Relaxed crystal structures

ZnTa2O5 (Pmmm), relaxed in r2SCAN:
{"group": "Pmmm", "cell": {"a": 3.036, "b": 3.833, "c": 9.791}, "sites": [["Zn", "1a", 0, 0, 0], ["Ta", "2t", 0.5, 0.5, 0.3397], ["O", "1g", 0, 0.5, 0.5], ["O", "2r", 0, 0.5, 0.217], ["O", "2s", 0.5, 0, 0.3559]]}

ZnTa2O5 (Cmcm), relaxed in r2SCAN:
{"group": "Cmcm", "cell": {"a": 3.751, "b": 9.913, "c": 10.829}, "sites": [["Zn", "4c", 0, 0.2089, 0.25], ["Ta", "8f", 0, 0.1156, 0.5595], ["O", "4c", 0, 0.8075, 0.25], ["O", "8f", 0, 0.0699, 0.1232], ["O", "8f", 0, 0.3285, 0.0479]]}

ZnTa2O5 (Cmmm), relaxed in r2SCAN:
{"group": "Cmmm", "cell": {"a": 3.851, "b": 150.542, "c": 3.851}, "sites": [["Zn", "2b", 0.5, 0, 0], ["Zn", "2d", 0, 0, 0.5], ["Zn", "4i", 0, 0.0124, 0], ["Zn", "4j", 0.5, 0.0127, 0.5], ["Zn", "4i", 0.5, 0.0247, 0], ["Zn", "4j", 0, 0.0249, 0.5], ["Ta", "4i", 0, 0.0429, 0], ["Ta", "4i", 0, 0.0682, 0], ["Ta", "4i", 0.5, 0.0861, 0], ["Ta", "4i", 0.5, 0.1113, 0], ["Ta", "4j", 0.5, 0.1293, 0.5], ["Ta", "4j", 0.5, 0.1545, 0.5], ["Ta", "4j", 0, 0.1725, 0.5], ["Ta", "4j", 0, 0.1978, 0.5], ["Ta", "4i", 0, 0.2158, 0], ["Ta", "4i", 0, 0.241, 0], ["O", "4i", 0.5, 0.0406, 0], ["O", "4j", 0, 0.0403, 0.5], ["O", "4i", 0, 0.0552, 0], ["O", "4i", 0.5, 0.0713, 0], ["O", "4j", 0, 0.0677, 0.5], ["O", "4i", 0, 0.0824, 0], ["O", "4j", 0.5, 0.0856, 0.5], ["O", "4i", 0.5, 0.0986, 0], ["O", "4j", 0.5, 0.1146, 0.5], ["O", "4i", 0, 0.1112, 0], ["O", "4i", 0.5, 0.1257, 0], ["O", "4j", 0, 0.129, 0.5], ["O", "4j", 0.5, 0.1418, 0.5], ["O", "4j", 0, 0.1579, 0.5], ["O", "4i", 0.5, 0.1545, 0], ["O", "4j", 0.5, 0.169, 0.5], ["O", "4i", 0, 0.1723, 0], ["O", "4j", 0, 0.1851, 0.5], ["O", "4i", 0, 0.2012, 0], ["O", "4j", 0.5, 0.1978, 0.5], ["O", "4j", 0, 0.2123, 0.5], ["O", "4i", 0.5, 0.2156, 0], ["O", "4i", 0, 0.2284, 0], ["O", "4i", 0.5, 0.2445, 0], ["O", "4j", 0, 0.2411, 0.5]]}

ZnTa2O5 (Amm2), relaxed in r2SCAN:
{"group": "Amm2", "cell": {"a": 3.851, "b": 3.851, "c": 149.761}, "sites": [["Zn", "2a", 0, 0.5, 0.4312], ["Zn", "2b", 0.5, 0, 0.4319], ["Zn", "2a", 0, 0, 0.4433], ["Zn", "2b", 0.5, 0.5, 0.4442], ["Zn", "2a", 0, 0.5, 0.4563], ["Zn", "2b", 0.5, 0, 0.4563], ["Zn", "2a", 0, 0, 0.469], ["Zn", "2b", 0.5, 0.5, 0.4688], ["Zn", "2a", 0, 0.5, 0.4816], ["Zn", "2b", 0.5, 0, 0.4813], ["Ta", "2a", 0, 0, -0.0002], ["Ta", "2b", 0.5, 0, 0.0181], ["Ta", "2b", 0.5, 0, 0.0435], ["Ta", "2b", 0.5, 0.5, 0.0616], ["Ta", "2b", 0.5, 0.5, 0.0869], ["Ta", "2a", 0, 0.5, 0.105], ["Ta", "2a", 0, 0.5, 0.1304], ["Ta", "2a", 0, 0, 0.1485], ["Ta", "2a", 0, 0, 0.1739], ["Ta", "2b", 0.5, 0, 0.192], ["Ta", "2b", 0.5, 0, 0.2174], ["Ta", "2b", 0.5, 0.5, 0.2355], ["Ta", "2b", 0.5, 0.5, 0.2609], ["Ta", "2a", 0, 0.5, 0.279], ["Ta", "2a", 0, 0.5, 0.3043], ["Ta", "2a", 0, 0, 0.3225], ["Ta", "2a", 0, 0, 0.3478], ["Ta", "2b", 0.5, 0, 0.3659], ["Ta", "2b", 0.5, 0, 0.3913], ["Ta", "2b", 0.5, 0.5, 0.4095], ["O", "2b", 0.5, 0, 0.0034], ["O", "2a", 0, 0.5, -0.0012], ["O", "2a", 0, 0, 0.0146], ["O", "2b", 0.5, 0.5, 0.0177], ["O", "2b", 0.5, 0, 0.0307], ["O", "2b", 0.5, 0.5, 0.0469], ["O", "2a", 0, 0, 0.0435], ["O", "2b", 0.5, 0, 0.058], ["O", "2a", 0, 0.5, 0.0614], ["O", "2b", 0.5, 0.5, 0.0742], ["O", "2a", 0, 0.5, 0.0904], ["O", "2b", 0.5, 0, 0.087], ["O", "2b", 0.5, 0.5, 0.1015], ["O", "2a", 0, 0, 0.1049], ["O", "2a", 0, 0.5, 0.1177], ["O", "2a", 0, 0, 0.1339], ["O", "2b", 0.5, 0.5, 0.1305], ["O", "2a", 0, 0.5, 0.145], ["O", "2b", 0.5, 0, 0.1484], ["O", "2a", 0, 0, 0.1612], ["O", "2b", 0.5, 0, 0.1774], ["O", "2a", 0, 0.5, 0.174], ["O", "2a", 0, 0, 0.1885], ["O", "2b", 0.5, 0.5, 0.1918], ["O", "2b", 0.5, 0, 0.2047], ["O", "2b", 0.5, 0.5, 0.2208], ["O", "2a", 0, 0, 0.2175], ["O", "2b", 0.5, 0, 0.232], ["O", "2a", 0, 0.5, 0.2353], ["O", "2b", 0.5, 0.5, 0.2482], ["O", "2a", 0, 0.5, 0.2643], ["O", "2b", 0.5, 0, 0.261], ["O", "2b", 0.5, 0.5, 0.2755], ["O", "2a", 0, 0, 0.2788], ["O", "2a", 0, 0.5, 0.2916], ["O", "2a", 0, 0, 0.3078], ["O", "2b", 0.5, 0.5, 0.3045], ["O", "2a", 0, 0.5, 0.319], ["O", "2b", 0.5, 0, 0.3223], ["O", "2a", 0, 0, 0.3351], ["O", "2b", 0.5, 0, 0.3513], ["O", "2a", 0, 0.5, 0.3479], ["O", "2a", 0, 0, 0.3624], ["O", "2b", 0.5, 0.5, 0.3658], ["O", "2b", 0.5, 0, 0.3786], ["O", "2b", 0.5, 0.5, 0.3947], ["O", "2a", 0, 0, 0.3915], ["O", "2b", 0.5, 0, 0.406], ["O", "2a", 0, 0.5, 0.4095], ["O", "2b", 0.5, 0.5, 0.4222]]}

ZnTa2O5 (P1), relaxed in r2SCAN:
{"group": "P1", "cell": {"a": 3.849, "b": 3.858, "c": 74.583, "alpha": 88.91, "beta": 90.35, "gamma": 90.05}, "sites": [["Zn", "1a", 0.972, 0.538, 0.8665], ["Zn", "1a", 0.4523, 0.0188, 0.8667], ["Zn", "1a", 0.4778, 0.532, 0.891], ["Zn", "1a", 0.9709, 0.0419, 0.8914], ["Zn", "1a", 1.0058, 0.5686, 0.9166], ["Zn", "1a", 0.4982, 0.0588, 0.9169], ["Zn", "1a", 0.5306, 0.5913, 0.9429], ["Zn", "1a", 1.024, 0.0887, 0.9421], ["Zn", "1a", 1.0433, 0.5944, 0.9673], ["Zn", "1a", 0.5424, 0.1011, 0.968], ["Ta", "1a", 0.0901, 0.103, -0.0004], ["Ta", "1a", 0.5906, 0.0659, 0.0365], ["Ta", "1a", 0.6195, 0.0689, 0.0876], ["Ta", "1a", 0.6026, 0.5569, 0.1239], ["Ta", "1a", 0.6188, 0.5562, 0.1748], ["Ta", "1a", 0.1237, 0.509, 0.2111], ["Ta", "1a", 0.1371, 0.51, 0.2621], ["Ta", "1a", 0.1282, -0.0034, 0.2984], ["Ta", "1a", 0.1408, -0.0428, 0.3493], ["Ta", "1a", 0.6454, -0.0222, 0.3856], ["Ta", "1a", 0.6615, -0.0592, 0.4366], ["Ta", "1a", 0.6475, 0.426, 0.4729], ["Ta", "1a", 0.6631, 0.3892, 0.5238], ["Ta", "1a", 0.1676, 0.4094, 0.5601], ["Ta", "1a", 0.1745, 0.3729, 0.6111], ["Ta", "1a", 0.1761, -0.1418, 0.6474], ["Ta", "1a", 0.1846, -0.1788, 0.6983], ["Ta", "1a", 0.689, -0.1588, 0.7347], ["Ta", "1a", 0.6976, -0.1942, 0.7856], ["Ta", "1a", 0.6969, 0.291, 0.8219], ["O", "1a", 0.5834, 0.0983, 0.0082], ["O", "1a", 0.0652, 0.6021, -0.0027], ["O", "1a", 0.0868, 0.081, 0.0288], ["O", "1a", 0.5807, 0.5774, 0.0365], ["O", "1a", 0.6067, 0.0736, 0.0621], ["O", "1a", 0.6106, 0.5675, 0.0945], ["O", "1a", 0.112, 0.0723, 0.0877], ["O", "1a", 0.6104, 0.0587, 0.1169], ["O", "1a", 0.1091, 0.5545, 0.1235], ["O", "1a", 0.6137, 0.5513, 0.1493], ["O", "1a", 0.1201, 0.5387, 0.1817], ["O", "1a", 0.6202, 0.0447, 0.175], ["O", "1a", 0.6225, 0.5263, 0.2041], ["O", "1a", 0.1226, 0.0204, 0.2108], ["O", "1a", 0.1283, 0.5136, 0.2366], ["O", "1a", 0.132, 0.0092, 0.269], ["O", "1a", 0.6325, 0.5152, 0.2623], ["O", "1a", 0.133, 0.501, 0.2914], ["O", "1a", 0.6324, 0.0021, 0.298], ["O", "1a", 0.1366, -0.0188, 0.3238], ["O", "1a", 0.6417, -0.0302, 0.3562], ["O", "1a", 0.1413, 0.4688, 0.3495], ["O", "1a", 0.1443, -0.0343, 0.3786], ["O", "1a", 0.6443, 0.4667, 0.3853], ["O", "1a", 0.6506, -0.0455, 0.4111], ["O", "1a", 0.6542, 0.4371, 0.4435], ["O", "1a", 0.1553, -0.0626, 0.4368], ["O", "1a", 0.6546, -0.0706, 0.4659], ["O", "1a", 0.1535, 0.4287, 0.4725], ["O", "1a", 0.658, 0.4128, 0.4983], ["O", "1a", 0.1642, 0.4015, 0.5307], ["O", "1a", 0.6641, -0.0995, 0.524], ["O", "1a", 0.6668, 0.3974, 0.5531], ["O", "1a", 0.1676, -0.1016, 0.5598], ["O", "1a", 0.1707, 0.3863, 0.5856], ["O", "1a", 0.1744, -0.1307, 0.618], ["O", "1a", 0.6739, 0.3698, 0.6113], ["O", "1a", 0.1767, 0.3616, 0.6404], ["O", "1a", 0.6772, -0.139, 0.647], ["O", "1a", 0.1807, -0.1552, 0.6728], ["O", "1a", 0.6856, -0.1665, 0.7053], ["O", "1a", 0.1851, 0.3326, 0.6985], ["O", "1a", 0.1882, -0.1707, 0.7276], ["O", "1a", 0.689, 0.3303, 0.7343], ["O", "1a", 0.6925, -0.1818, 0.7601], ["O", "1a", 0.6962, 0.3028, 0.7924], ["O", "1a", 0.196, -0.1959, 0.7859], ["O", "1a", 0.6984, -0.205, 0.815], ["O", "1a", 0.1986, 0.2957, 0.8216], ["O", "1a", 0.7032, 0.2779, 0.8474]]}

ZnTa2O5 (C2/c), relaxed in r2SCAN:
{"group": "I2/c", "cell": {"a": 10.126, "b": 5.416, "c": 7.548, "beta": 116.04}, "sites": [["Zn", "4a", 0, 0, 0], ["Ta", "8f", 0.1203, 0.508, 0.4129], ["O", "4e", 0, 0.2053, 0.25], ["O", "8f", 0.0967, 0.6528, 0.1396], ["O", "8f", 0.1914, 0.1641, 0.0328]]}

ZnTa2O5 (I41/amd), relaxed in r2SCAN:
{"group": "I4_1/amd", "origin": 1, "cell": {"a": 3.903, "c": 26.353}, "sites": [["Zn", "4b", 0, 0, 0.5], ["Ta", "8e", 0, 0, 0.0741], ["O", "4a", 0, 0, 0], ["O", "8e", 0, 0, 0.1558], ["O", "8e", 0, 0, 0.3257]]}

ZnTa2O5 (P-1), relaxed in r2SCAN:
{"group": "P-1", "cell": {"a": 7.915, "b": 8.654, "c": 6.141, "alpha": 88.93, "beta": 102.89, "gamma": 106.99}, "sites": [["Zn", "2i", 0.2984, 0.0565, 0.6824], ["Zn", "2i", 0.2932, 0.3292, 0.2049], ["Ta", "2i", 0.2933, 0.687, 0.4399], ["Ta", "2i", 0.3176, 0.7029, 0.9531], ["Ta", "2i", 0.0743, 0.3683, 0.6571], ["Ta", "2i", 0.0957, 0.8925, 0.155], ["O", "2i", 0.0949, 0.131, 0.126], ["O", "2i", 0.1139, 0.6579, 0.1183], ["O", "2i", 0.2688, 0.4621, 0.937], ["O", "2i", 0.2833, 0.9169, 0.936], ["O", "2i", 0.1011, 0.1479, 0.6628], ["O", "2i", 0.1088, 0.6317, 0.6498], ["O", "2i", 0.2654, 0.4551, 0.4452], ["O", "2i", 0.3035, 0.9291, 0.4227], ["O", "2i", 0.5196, 0.2683, 0.2524], ["O", "2i", 0.5127, 0.2536, 0.759]]}

ZnTa2O5 (P21/c), relaxed in r2SCAN:
{"group": "P2_1/c", "cell": {"a": 30.86, "b": 4.764, "c": 5.554, "beta": 93}, "sites": [["Zn", "4e", 0.0262, 0.2505, 0.2579], ["Zn", "4e", 0.0479, 0.7572, 0.5131], ["Ta", "4e", 0.1601, 0.5096, 0.5762], ["Ta", "4e", 0.252, 0.5031, 0.3029], ["Ta", "4e", 0.3419, 0.0044, 0.5252], ["Ta", "4e", 0.4552, 0.0057, 0.6552], ["O", "4e", 0.111, 0.6981, 0.5353], ["O", "4e", 0.1503, 0.2144, 0.3462], ["O", "4e", 0.1956, 0.6974, 0.2901], ["O", "4e", 0.2313, 0.1949, 0.0823], ["O", "4e", 0.2768, 0.6839, 1.0128], ["O", "4e", 0.3111, 0.1868, 0.8244], ["O", "4e", 0.3524, 0.698, 0.7461], ["O", "4e", 0.3979, 0.1575, 0.5846], ["O", "4e", 0.4425, 0.6959, 0.4268], ["O", "4e", 0.4823, 0.1797, 0.3411]]}
